Relaxed surfaces of Ca4Nd2Pb2CO (P4/mmm)

Miller indices refer to the conventional cell with roughly a = 5.0 Å, c = 9.8 Å. A slab's termination, or an adsorbate's site, needn't be the most stable one. Unless it was free, the lattice is the bulk crystal's, which may come from another functional.

A (001) slab (2 C, 8 Ca, 4 Nd, 2 O and 4 Pb atoms), relaxed in r2SCAN with the first 10 atoms held:
20
Lattice="5.0261 0 0 0 5.0261 0 0 0 32.7054" pbc="T T F"
C 0 0 12.648
Nd 2.513 0 12.648
Nd 0 2.513 12.648
Pb 2.513 2.513 15.135
Ca 0 0 15.169
O 0 0 17.537
Ca 2.513 0 17.537
Ca 0 2.513 17.537
Ca 0 0 19.905
Pb 2.513 2.513 19.939
Ca 2.513 0 7.728
Ca 0 2.513 7.728
O 0 0 7.837
Ca 0 0 10.12
Pb 2.513 2.513 10.129
C 0 0 22.492
Nd 2.513 0 22.464
Nd 0 2.513 22.464
Pb 2.513 2.513 24.692
Ca 0 0 25.05

A (001) slab (4 C, 16 Ca, 8 Nd, 4 O and 8 Pb atoms), relaxed in r2SCAN:
40
Lattice="5.0261 0 0 0 10.0523 0 0 0 35.0734" pbc="T T F"
O 0 9.935 7.94
Ca 2.513 0.308 7.959
Ca 0 7.831 8.008
Pb 2.513 7.495 10.031
Ca 0 0.415 10.138
Ca 0 4.648 10.087
Pb 2.513 2.486 10.395
Nd 0 7.488 12.358
Nd 2.513 4.943 12.623
C 0 5.043 12.59
C 0 0.006 12.687
Nd 2.513 9.952 12.663
Nd 0 2.46 12.887
Ca 0 5.171 15.149
Pb 2.513 7.501 15.103
Pb 2.513 2.487 15.184
Ca 0 9.861 15.181
Ca 0 2.488 17.429
O 0 5.003 17.523
Ca 2.513 5.006 17.521
Ca 0 7.514 17.644
O 0 10.029 17.551
Ca 2.513 10.032 17.552
Ca 0 0.144 19.925
Ca 0 4.834 19.893
Pb 2.513 7.513 19.89
Pb 2.513 2.475 19.971
Nd 0 7.486 22.186
Nd 2.513 4.926 22.41
C 0 5.033 22.387
Nd 2.513 9.969 22.45
C 0 0.017 22.484
Nd 0 2.462 22.716
Pb 2.513 7.512 24.678
Ca 0 5.441 24.935
Pb 2.513 2.469 25.043
Ca 0 9.674 24.987
Ca 0 2.805 27.066
O 0 4.909 27.134
Ca 2.513 5.335 27.114

A (100) slab (3 C, 12 Ca, 6 Nd, 3 O and 6 Pb atoms), relaxed in r2SCAN with the first 10 atoms held:
30
Lattice="5.0261 0 0 0 9.7767 0 0 0 28.0853" pbc="T T F"
Ca 0 0 12.786
Pb 2.513 2.402 12.786
Nd 0 4.888 12.786
Pb 2.513 7.375 12.786
O 0 0 15.299
Ca 2.513 0 15.299
Ca 0 2.368 15.299
C 0 4.888 15.299
Nd 2.513 4.888 15.299
Ca 0 7.409 15.299
Ca 0 0 7.731
Nd 0 4.888 7.715
Pb 2.513 2.432 7.981
Pb 2.513 7.345 7.981
C 0 4.888 10.114
Ca 0 2.348 10.243
Ca 0 7.429 10.243
Ca 2.513 0 10.295
Nd 2.513 4.888 10.275
O 0 0 10.362
Ca 0 0 17.762
Pb 2.513 2.46 17.852
Nd 0 4.888 17.889
Pb 2.513 7.317 17.852
O 0 0 20.041
Ca 2.513 0 20.103
C 0 4.888 20.308
Ca 0 2.331 20.39
Ca 0 7.446 20.39
Nd 2.513 4.888 20.527

A (110) slab (3 C, 12 Ca, 6 Nd, 3 O and 6 Pb atoms), relaxed in r2SCAN:
30
Lattice="7.108 0 0 0 9.7767 0 0 0 26.182" pbc="T T F"
Nd 1.435 4.888 8.04
Ca 1.41 0 8.287
Ca 3.701 2.371 9.435
C 3.257 4.888 9.395
Ca 3.701 7.406 9.435
O 3.271 0 9.59
Pb 0.109 2.452 9.68
Pb 0.109 7.325 9.68
Ca 5.47 0 11.238
Nd 5.479 4.888 11.19
Ca 1.916 0 11.444
Nd 1.97 4.888 11.44
O 0.058 0 13.091
Ca 0.017 2.366 13.091
Pb 3.71 2.414 13.091
C 7.029 4.888 13.091
Ca 0.017 7.411 13.091
Pb 3.71 7.363 13.091
Ca 1.916 0 14.738
Nd 1.97 4.888 14.742
Ca 5.47 0 14.944
Nd 5.479 4.888 14.992
Pb 0.109 2.452 16.502
Pb 0.109 7.325 16.502
O 3.271 0 16.592
Ca 3.701 2.371 16.747
Ca 3.701 7.406 16.747
C 3.257 4.888 16.787
Ca 1.41 0 17.895
Nd 1.435 4.888 18.142

A (111) slab (8 C, 32 Ca, 16 Nd, 8 O and 16 Pb atoms), relaxed in r2SCAN with the first 26 atoms held:
80
Lattice="10.993 0 0 -4.596 13.4526 0 0 0 28.8807" pbc="T T F"
Nd 2.049 2.578 12.77
Nd 0.9 5.941 12.77
O 6.397 5.941 12.77
Nd -0.249 9.304 12.77
Nd -1.398 12.668 12.77
O 4.099 12.668 12.77
Pb 9.682 3.308 13.591
Ca 8.503 6.661 13.579
Pb 7.384 10.034 13.591
Ca 6.205 13.387 13.579
C 2.049 0.7 14.44
Ca 7.546 0.7 14.44
Ca 6.397 4.063 14.44
C -0.249 7.427 14.44
Ca 5.248 7.427 14.44
Ca 4.099 10.79 14.44
Ca 4.291 1.466 15.301
Pb 3.112 4.819 15.29
Ca 1.993 8.192 15.301
Pb 0.814 11.545 15.29
Nd 0.9 2.185 16.11
O 6.397 2.185 16.11
Nd -0.249 5.549 16.11
Nd -1.398 8.912 16.11
O 4.099 8.912 16.11
Nd -2.547 12.275 16.11
Ca 10.119 0.67 8.164
Ca 7.175 2.787 8.164
Ca 7.774 7.695 8.186
Pb 5.256 5.823 8.506
Ca 4.706 9.203 8.469
Pb 3.139 12.098 8.648
O 9.155 2.411 9.117
O 6.678 9.319 9.434
Nd 3.665 3.098 9.499
Nd 2.18 6.391 9.509
Nd 0.988 9.761 9.463
Nd 0.258 13.33 9.569
C 5.961 2.252 10.047
Ca -0.191 3.588 10.134
Ca -2.485 10.577 10.052
Pb 1.357 0.409 10.273
Pb -1.135 7.02 10.345
Ca 8.259 1.214 10.91
C 2.184 4.539 10.91
C -0.096 11.21 10.9
Ca 7.241 4.471 11.027
Ca 5.252 11.388 11.102
Ca 6.403 7.889 11.194
Pb 3.118 8.596 11.934
Ca 4.232 5.316 12.088
Ca 2.031 11.844 12.072
Pb 5.296 1.822 12.27
Pb 7.492 6.334 16.611
Ca 8.533 2.819 16.789
Ca 6.201 9.733 16.789
Pb 5.056 13.004 16.943
Ca 2.941 10.432 17.702
Ca 6.266 0.496 17.769
Ca 4.366 7.203 17.854
C -0.387 3.595 17.985
Ca 5.492 4.026 17.967
C -2.713 10.377 17.969
Pb 2.905 0.9 18.558
Pb 0.551 7.644 18.581
Ca 1.982 4.507 18.799
C 6.733 6.237 18.841
Ca -0.331 11.124 18.768
Nd 9.019 5.053 19.323
Nd -0.406 1.754 19.38
Nd 8.04 8.334 19.373
Nd -3.862 11.819 19.39
O 1.829 11.298 19.504
O 4.054 4.503 19.74
Pb 7.482 2.319 20.255
Pb 5.096 9.469 20.377
Ca 3.401 12.488 20.455
Ca 4.331 2.539 20.721
Ca 5.435 5.958 20.721
Ca 1.993 9.341 20.699
